Relaxed surfaces of Cr2VMo2O12 (Pbcn)

Miller indices refer to the conventional cell with roughly a = 12.6 Å, b = 9.1 Å, c = 9.1 Å. A slab's termination, or an adsorbate's site, needn't be the most stable one. Unless it was free, the lattice is the bulk crystal's, which may come from another functional.

A (100) slab (8 Cr, 8 Mo, 48 O and 4 V atoms), relaxed in r2SCAN with the first 28 atoms held:
68
Lattice="9.0374 0 0 0 9.0787 0 0 0 27.1856" pbc="T T F"
O 7.896 3.47 11.142
O 1.142 8.01 11.142
O 0.814 1.543 11.604
O 8.223 6.082 11.604
Cr 2.159 0.284 11.86
Cr 6.878 4.824 11.86
O 5.399 3.598 12.18
O 3.638 8.138 12.18
Mo 3.646 3.404 12.277
Mo 5.391 7.943 12.277
O 3.305 1.701 12.598
O 5.732 6.241 12.598
O 3.004 4.44 13.547
O 6.033 8.979 13.547
O 7.523 4.44 13.638
O 1.515 8.979 13.638
O 7.824 1.701 14.587
O 1.214 6.241 14.587
Mo 8.165 3.404 14.909
Mo 0.872 7.943 14.909
O 0.88 3.598 15.006
O 8.157 8.138 15.006
Cr 6.678 0.284 15.326
Cr 2.359 4.824 15.326
O 5.333 1.543 15.582
O 3.705 6.082 15.582
O 3.377 3.47 16.044
O 5.661 8.01 16.044
O 2.961 0.204 7.35
O 6.076 4.743 7.35
O 3.224 2.902 8.231
O 5.813 7.441 8.231
O 5.442 0.93 8.576
Mo 3.638 1.17 8.555
O 3.596 5.469 8.576
Mo 5.4 5.709 8.555
Cr 2.231 4.288 9.09
Cr 6.806 8.827 9.09
O 0.834 3.082 9.261
O 8.203 7.622 9.261
O 7.908 1.127 9.579
O 1.129 5.666 9.579
O 2.957 0.708 10.126
O 6.08 5.247 10.126
V 8.872 2.289 10.414
V 0.166 6.828 10.414
O 2.918 3.933 10.753
O 6.119 8.473 10.753
O 7.437 3.933 16.432
O 1.601 8.472 16.432
V 4.353 2.289 16.772
V 4.685 6.828 16.772
O 7.476 0.708 17.06
O 1.561 5.247 17.06
O 3.389 1.127 17.607
O 5.648 5.666 17.607
O 5.353 3.082 17.925
O 3.685 7.621 17.925
Cr 6.75 4.287 18.095
Cr 2.288 8.827 18.095
O 0.923 0.929 18.61
Mo 8.156 1.169 18.631
O 8.115 5.468 18.61
Mo 0.881 5.709 18.631
O 7.742 2.901 18.955
O 1.295 7.441 18.955
O 7.48 0.203 19.835
O 1.557 4.742 19.835

A (011) slab (16 Cr, 16 Mo, 96 O and 8 V atoms, net moment 0.9 μB), relaxed in r2SCAN with the first 74 atoms held:
136
Lattice="12.6967 0 0 0 12.81 0 0 0 29.9655" pbc="T T F"
Mo 1.858 4.55 11.597
O 7.071 1.567 11.725
O 4.587 10.823 11.74
O 5.625 4.693 11.835
O 8.11 8.247 11.82
Mo 10.839 1.71 11.963
O 2.18 1.068 12.12
O 1.185 7.867 12.292
O 0.321 4.737 12.43
O 3.129 4.269 12.783
O 10.517 0.262 12.922
O 9.477 10.533 12.924
O 10.935 3.084 13.068
Cr 11.255 11.26 13.11
Mo 8.207 9.345 13.199
V 6.348 1.396 13.256
Cr 11.255 4.996 13.252
O 11.512 6.837 13.317
O 11.974 9.583 13.344
O 5.163 2.61 13.446
O 6.67 10.177 13.391
O 0.321 12.081 13.372
O 5.625 12.675 13.419
Cr 4.907 4.452 13.511
V 0 8.051 13.507
Mo 1.858 0.102 13.564
O 4.587 6.363 13.695
Cr 4.907 10.998 13.653
O 4.169 9.185 13.841
O 3.129 11.725 13.839
O 9.477 5.178 13.98
O 6.67 4.71 14.334
O 7.533 1.58 14.471
O 8.528 8.38 14.643
Mo 4.49 7.738 14.8
O 1.761 1.201 14.943
O 11.974 4.754 14.928
O 0.723 7.881 15.038
O 10.935 11.435 15.023
Mo 8.207 4.898 15.166
O 4.169 4.256 15.323
O 5.163 11.055 15.495
O 6.027 7.925 15.632
O 3.22 7.457 15.986
O 9.568 0.91 16.127
O 8.528 3.45 16.125
Cr 7.79 1.638 16.313
O 8.11 6.272 16.271
Mo 10.839 12.533 16.402
V 0 4.584 16.458
Cr 7.79 8.183 16.454
O 7.533 10.025 16.52
O 7.071 12.771 16.546
O 12.376 0.554 16.593
O 6.027 2.459 16.575
O 0.723 3.052 16.622
O 1.185 5.798 16.648
Cr 1.441 7.64 16.714
V 6.348 11.239 16.71
Mo 4.49 3.29 16.766
Cr 1.441 1.376 16.855
O 1.761 9.551 16.897
O 3.22 2.103 17.041
O 2.18 12.373 17.043
O 9.568 8.366 17.182
O 12.376 7.898 17.536
O 11.512 4.768 17.673
O 10.517 11.568 17.845
Mo 1.858 10.926 18.002
O 4.587 4.389 18.145
O 7.071 7.942 18.13
O 8.11 1.812 18.225
O 5.625 11.069 18.24
Mo 10.839 8.085 18.368
O 4.957 2.131 7.491
O 2.479 3.234 7.477
Mo 3.737 2.734 8.48
O 11.756 10.941 8.6
O 11 5.187 8.665
O 4.111 10.684 8.995
O 7.487 0.829 9.196
O 4.515 4.255 9.383
O 3.196 1.321 9.576
O 9.336 7.281 9.629
O 7.207 3.545 9.827
O 6.646 6.268 9.842
O 0.988 12.564 9.809
V 12.614 11.028 9.927
Mo 10.824 6.245 9.966
O 6.157 8.977 9.999
O 12.346 7.185 10.127
Cr 7.606 7.792 10.101
O 0.894 9.587 10.117
Cr 7.834 1.956 10.195
V 5.971 4.746 10.227
Mo 4.518 9.734 10.324
Cr 1.586 1.239 10.386
O 1.692 3.179 10.44
Cr 1.417 7.897 10.528
O 3.261 8.464 10.515
O 2.12 5.999 10.634
O 9.55 1.978 10.685
O 12.377 1.565 11.16
O 11.548 11.245 11.25
O 10.559 5.231 11.407
O 2.138 7.404 18.558
O 1.149 1.39 18.716
O 0.32 11.07 18.806
O 10.577 6.636 19.332
O 3.147 10.657 19.281
Cr 11.279 4.738 19.438
O 9.435 4.172 19.45
O 11.005 9.456 19.525
Mo 8.179 2.901 19.642
Cr 11.11 11.396 19.58
V 6.726 7.89 19.738
O 11.802 3.048 19.848
O 0.351 5.45 19.838
Cr 4.863 10.68 19.771
Cr 5.091 4.843 19.864
V 0.082 1.607 20.038
O 6.54 3.659 19.966
Mo 1.872 6.39 19.999
O 6.05 6.368 20.124
O 5.49 9.091 20.139
O 11.708 0.071 20.157
O 3.361 5.355 20.337
O 9.501 11.314 20.389
O 8.181 8.38 20.582
O 5.209 11.807 20.769
O 8.585 1.951 20.97
O 1.696 7.448 21.3
O 0.941 1.695 21.366
Mo 8.959 9.901 21.485
O 10.217 9.402 22.489
O 7.738 10.504 22.474

A (110) slab (16 Cr, 16 Mo, 96 O and 8 V atoms), relaxed in r2SCAN with the first 80 atoms held:
136
Lattice="9.0787 0 0 0 15.5847 0 0 0 31.5303" pbc="T T F"
O 3.47 6.354 11.573
O 1.069 14.147 11.573
V 2.27 5.206 11.939
V 2.27 12.998 11.939
O 2.996 3.666 12.06
O 6.082 6.541 12.108
O 1.543 11.458 12.06
O 7.536 14.333 12.108
V 6.809 5 12.228
V 6.809 12.793 12.228
O 5.608 3.852 12.595
O 8.01 11.644 12.595
O 0.1 0.812 12.717
O 4.44 8.605 12.717
Cr 4.255 2.677 13.007
Cr 0.284 10.469 13.007
O 8.01 5.03 13.433
O 1.543 5.597 13.434
O 5.608 12.822 13.433
O 2.996 13.389 13.434
O 2.838 1.411 13.512
O 1.701 9.203 13.512
Mo 1.135 1.475 13.977
O 5.48 1.559 14.027
Mo 3.404 9.267 13.977
O 8.138 9.351 14.027
O 0.681 3.146 14.28
O 3.858 10.938 14.28
O 3.858 3.669 14.653
Cr 0.284 5.025 14.679
O 0.681 11.461 14.653
Cr 4.255 12.818 14.679
O 8.979 6.848 15.185
O 4.639 14.64 15.185
Mo 5.675 0.463 15.398
Mo 7.943 8.256 15.398
O 7.377 0.003 15.49
O 0.941 0.537 15.461
O 6.241 7.796 15.49
O 3.598 8.33 15.461
O 1.701 4.962 16.04
O 2.838 12.755 16.04
O 8.138 4.428 16.069
Mo 3.404 4.502 16.132
O 5.48 12.221 16.069
Mo 1.135 12.295 16.132
O 4.44 5.91 16.345
O 0.1 13.702 16.345
O 5.22 1.297 16.878
Cr 4.824 7.733 16.851
O 8.398 9.089 16.878
Cr 8.794 15.525 16.851
O 8.398 1.82 17.25
O 5.22 9.612 17.25
O 3.598 3.407 17.504
O 0.941 11.2 17.504
Mo 7.943 3.491 17.553
Mo 5.675 11.283 17.553
O 6.241 3.555 18.018
O 7.377 11.347 18.018
O 6.082 7.161 18.096
O 3.47 7.728 18.097
O 7.536 14.954 18.096
O 1.069 15.52 18.097
Cr 4.824 2.289 18.523
Cr 8.794 10.081 18.523
O 8.979 4.153 18.813
O 4.639 11.946 18.813
O 3.47 1.114 18.935
O 1.069 8.906 18.935
V 2.27 7.758 19.302
V 2.27 15.55 19.302
O 1.543 6.217 19.423
O 2.996 14.01 19.423
O 6.082 1.3 19.471
O 7.536 9.092 19.471
V 6.809 7.552 19.591
V 6.809 15.344 19.591
O 8.01 6.404 19.958
O 5.608 14.196 19.958
O 8.486 1.148 7.544
O 5.141 8.939 7.546
O 2.014 1.891 7.704
O 2.533 9.678 7.698
Mo 0.534 1.952 8.511
Mo 4.011 9.743 8.509
O 0.005 3.856 8.554
O 4.535 11.647 8.554
O 5.359 1.911 8.795
O 8.258 9.705 8.796
O 8.559 6.871 9.387
O 5.058 14.663 9.387
Cr 8.765 5.131 9.653
Cr 4.853 12.922 9.653
Mo 5.531 0.806 10.042
Mo 8.087 8.599 10.043
O 0.742 0.998 10.064
O 3.799 8.788 10.062
O 7.266 0.735 10.441
O 6.353 8.53 10.443
O 7.432 4.6 10.601
O 6.186 12.392 10.601
O 1.047 5.116 10.702
O 3.492 12.908 10.702
Cr 4.803 7.649 11.204
Cr 8.815 15.441 11.204
O 4.663 1.451 11.444
O 8.956 9.244 11.445
O 4.415 3.514 20.086
O 0.123 11.306 20.086
Cr 0.264 5.109 20.326
Cr 4.275 12.902 20.326
O 5.586 7.643 20.828
O 8.032 15.434 20.828
O 1.646 0.365 20.929
O 2.893 8.158 20.929
O 1.813 4.23 21.09
O 2.726 12.021 21.088
O 8.337 3.968 21.466
Mo 3.548 4.16 21.488
O 5.28 11.762 21.468
Mo 0.992 11.951 21.487
Cr 4.226 7.628 21.877
Cr 0.313 15.42 21.877
O 4.02 5.888 22.143
O 0.52 13.679 22.143
O 3.719 3.054 22.736
O 0.82 10.846 22.735
O 9.074 1.11 22.976
Mo 8.545 3.013 23.02
O 4.544 8.903 22.976
Mo 5.068 10.808 23.022
O 7.065 3.075 23.826
O 6.546 10.872 23.832
O 0.593 3.817 23.986
O 3.937 11.611 23.984
